Relaxed structures: C2/m TaSb2(10-1) on Pm-3m LiTl(110)

4 cells of TaSb2(10-1) on 8 of LiTl(110), with [1-11] along [1-10]; the film is strained by +0.6% and −3.9% in the plane and +1.3% along its normal. The learned potential PET-MAD placed the film on the substrate, for up to three pairs of terminations. DFT then relaxed up to 6 Å on each side of the interface, with the rest of the substrate held and the rest of the film rigid, and the same atoms of each slab alone.

The interface (40 Li, 48 Sb, 24 Ta and 40 Tl atoms), relaxed in r2SCAN+rVV10:
152
Lattice="0 9.7008 0 -13.719 -4.8504 0 0 0 38.4" pbc="T T F"
Li -10.301 0.001 7.684
Li -6.871 0.001 7.684
Li -3.442 0.001 7.684
Li -0.012 0.001 7.684
Li -10.301 4.851 7.684
Li -6.871 4.851 7.684
Li -3.442 4.851 7.684
Li -0.012 4.852 7.684
Tl -12.016 -2.424 7.794
Tl -8.586 -2.424 7.794
Tl -12.016 2.427 7.794
Tl -8.586 2.427 7.794
Tl -5.156 2.427 7.794
Tl -1.726 2.427 7.794
Tl -5.156 7.277 7.794
Tl -1.726 7.277 7.794
Tl -12.012 0.004 10.06
Tl -8.583 0.004 10.06
Tl -5.153 0.005 10.06
Tl -1.723 0.005 10.06
Tl -12.012 4.855 10.06
Tl -8.583 4.855 10.06
Tl -5.153 4.855 10.06
Tl -1.723 4.855 10.06
Li -10.296 -2.422 10.248
Li -6.866 -2.422 10.248
Li -10.296 2.429 10.248
Li -6.866 2.429 10.248
Li -3.436 2.429 10.248
Li -0.007 2.429 10.248
Li -3.436 7.279 10.248
Li -0.007 7.279 10.248
Tl -12.004 -2.425 12.548
Tl -8.574 -2.425 12.548
Li -10.289 0 12.548
Li -6.86 0 12.548
Li -3.43 0 12.548
Li 0 0 12.548
Tl -12.004 2.425 12.548
Tl -8.574 2.425 12.548
Tl -5.145 2.425 12.548
Tl -1.715 2.425 12.548
Li -10.289 4.85 12.548
Li -6.86 4.85 12.548
Li -3.43 4.85 12.548
Li 0 4.85 12.548
Tl -5.145 7.276 12.548
Tl -1.715 7.276 12.548
Li -10.29 -2.373 14.831
Li -6.857 -2.397 14.838
Tl -1.741 4.86 14.838
Li -13.714 -2.375 14.923
Li -6.851 2.316 14.878
Li -3.358 2.42 14.891
Li -10.314 2.479 14.891
Tl -8.541 4.888 14.871
Tl -11.944 0.108 14.961
Tl -5.253 4.766 14.966
Li -0.086 7.269 14.952
Tl -5.104 -0.111 15.095
Tl -8.56 0.016 15.11
Tl -1.731 -0.021 15.112
Tl -12.058 4.843 15.135
Li -3.374 7.221 15.164
Li -0.059 4.815 17.019
Tl -8.571 -2.639 17.104
Li -3.435 4.847 17.107
Tl -11.81 -2.466 17.215
Tl -4.942 2.326 17.189
Tl -8.648 2.837 17.214
Tl -5.378 7.082 17.322
Li -10.271 -0.113 17.487
Tl -12.378 2.407 17.48
Tl -1.519 2.421 17.478
Li -3.558 -0.188 17.759
Li -7.072 0.095 17.787
Li -0.018 0.011 18.005
Tl -2.417 6.998 18.902
Li -10.637 4.295 19.15
Li -7.23 5.352 19.154
Sb -13.555 0.2 19.659
Sb -10.186 1.469 19.676
Sb -6.714 2.613 19.658
Sb -3.332 3.876 19.672
Sb -8.882 -2.032 20.031
Sb -5.453 -0.851 19.986
Sb -1.994 0.347 20.03
Sb -12.305 -3.302 20.077
Ta -11.244 -0.882 21.002
Ta -7.796 0.359 21.007
Ta -4.363 1.553 20.988
Ta -0.973 2.769 20.966
Ta -12.287 1.833 21.605
Ta -8.849 3.043 21.619
Ta -5.42 4.247 21.618
Ta -1.969 5.516 21.585
Sb -4.482 6.886 21.94
Sb -11.325 4.449 22.009
Sb -7.896 5.674 21.966
Sb -1.016 8.123 21.994
Sb -13.364 -0.406 22.927
Sb -9.926 0.812 22.934
Sb -6.487 2.022 22.94
Sb -3.053 3.248 22.923
Sb -10.652 -2.188 23.526
Sb -7.214 -0.979 23.518
Sb -3.788 0.236 23.52
Sb -0.366 1.45 23.519
Sb -12.684 2.708 24.271
Sb -9.244 3.924 24.273
Sb -5.812 5.14 24.262
Sb -2.394 6.359 24.251
Ta -11.699 5.245 24.835
Ta -8.269 6.46 24.83
Ta -4.841 7.676 24.828
Ta -1.41 8.889 24.842
Ta -12.788 -1.711 25.485
Ta -9.358 -0.499 25.485
Ta -5.928 0.714 25.485
Ta -2.498 1.927 25.485
Sb -11.788 0.815 26.106
Sb -8.358 2.027 26.106
Sb -4.928 3.24 26.106
Sb -1.499 4.452 26.106
Sb -10.416 -2.729 26.837
Sb -6.986 -1.516 26.837
Sb -3.557 -0.304 26.837
Sb -0.127 0.909 26.837
Sb -11.133 3.951 27.396
Sb -7.704 5.163 27.396
Sb -4.274 6.376 27.396
Sb -0.844 7.589 27.396
Sb -13.136 -0.911 28.433
Sb -9.706 0.301 28.433
Sb -6.276 1.514 28.433
Sb -2.846 2.726 28.433
Ta -12.205 1.758 28.749
Ta -8.775 2.97 28.749
Ta -5.346 4.183 28.749
Ta -1.916 5.396 28.749
Ta -13.282 4.43 29.296
Ta -9.853 5.643 29.296
Ta -6.423 6.855 29.296
Ta -2.993 8.068 29.296
Sb -12.232 -2.857 30.291
Sb -8.802 -1.644 30.291
Sb -5.372 -0.432 30.291
Sb -1.943 0.781 30.291
Sb -10.89 3.34 30.777
Sb -7.461 4.553 30.777
Sb -4.031 5.765 30.777
Sb -0.601 6.978 30.777

The strained slab of C2/m TaSb2(10-1) alone (48 Sb and 24 Ta atoms), relaxed in r2SCAN+rVV10:
72
Lattice="0 9.7008 0 -13.719 -4.8504 0 0 0 25.6" pbc="T T F"
Sb -13.613 0.221 7.247
Sb -10.183 1.434 7.247
Sb -6.753 2.646 7.247
Sb -3.323 3.859 7.247
Sb -12.271 -3.286 7.657
Sb -8.842 -2.073 7.657
Sb -5.412 -0.861 7.657
Sb -1.982 0.352 7.657
Ta -11.25 -0.846 8.656
Ta -7.82 0.367 8.656
Ta -4.39 1.579 8.656
Ta -0.96 2.792 8.656
Ta -12.297 1.852 9.196
Ta -8.868 3.065 9.196
Ta -5.438 4.277 9.196
Ta -2.008 5.49 9.196
Sb -11.38 4.512 9.591
Sb -7.95 5.725 9.591
Sb -4.52 6.938 9.591
Sb -1.091 8.15 9.591
Sb -13.373 -0.373 10.556
Sb -9.943 0.84 10.556
Sb -6.514 2.052 10.556
Sb -3.084 3.265 10.556
Sb -10.661 -2.178 11.153
Sb -7.231 -0.965 11.153
Sb -3.801 0.248 11.153
Sb -0.372 1.46 11.153
Sb -12.691 2.72 11.877
Sb -9.261 3.932 11.877
Sb -5.831 5.145 11.877
Sb -2.401 6.357 11.877
Ta -11.713 5.256 12.459
Ta -8.283 6.468 12.459
Ta -4.853 7.681 12.459
Ta -1.423 8.894 12.459
Ta -12.801 -1.699 13.111
Ta -9.372 -0.486 13.111
Ta -5.942 0.726 13.111
Ta -2.512 1.939 13.111
Sb -11.802 0.827 13.732
Sb -8.372 2.04 13.732
Sb -4.942 3.252 13.732
Sb -1.512 4.465 13.732
Sb -10.43 -2.717 14.463
Sb -7 -1.504 14.463
Sb -3.57 -0.291 14.463
Sb -0.141 0.921 14.463
Sb -11.147 3.963 15.022
Sb -7.717 5.176 15.022
Sb -4.288 6.388 15.022
Sb -0.858 7.601 15.022
Sb -13.149 -0.899 16.059
Sb -9.719 0.314 16.059
Sb -6.29 1.526 16.059
Sb -2.86 2.739 16.059
Ta -12.219 1.77 16.375
Ta -8.789 2.983 16.375
Ta -5.359 4.195 16.375
Ta -1.93 5.408 16.375
Ta -13.296 4.442 16.922
Ta -9.866 5.655 16.922
Ta -6.437 6.868 16.922
Ta -3.007 8.08 16.922
Sb -12.246 -2.844 17.917
Sb -8.816 -1.632 17.917
Sb -5.386 -0.419 17.917
Sb -1.956 0.793 17.917
Sb -10.904 3.352 18.403
Sb -7.474 4.565 18.403
Sb -4.045 5.778 18.403
Sb -0.615 6.99 18.403
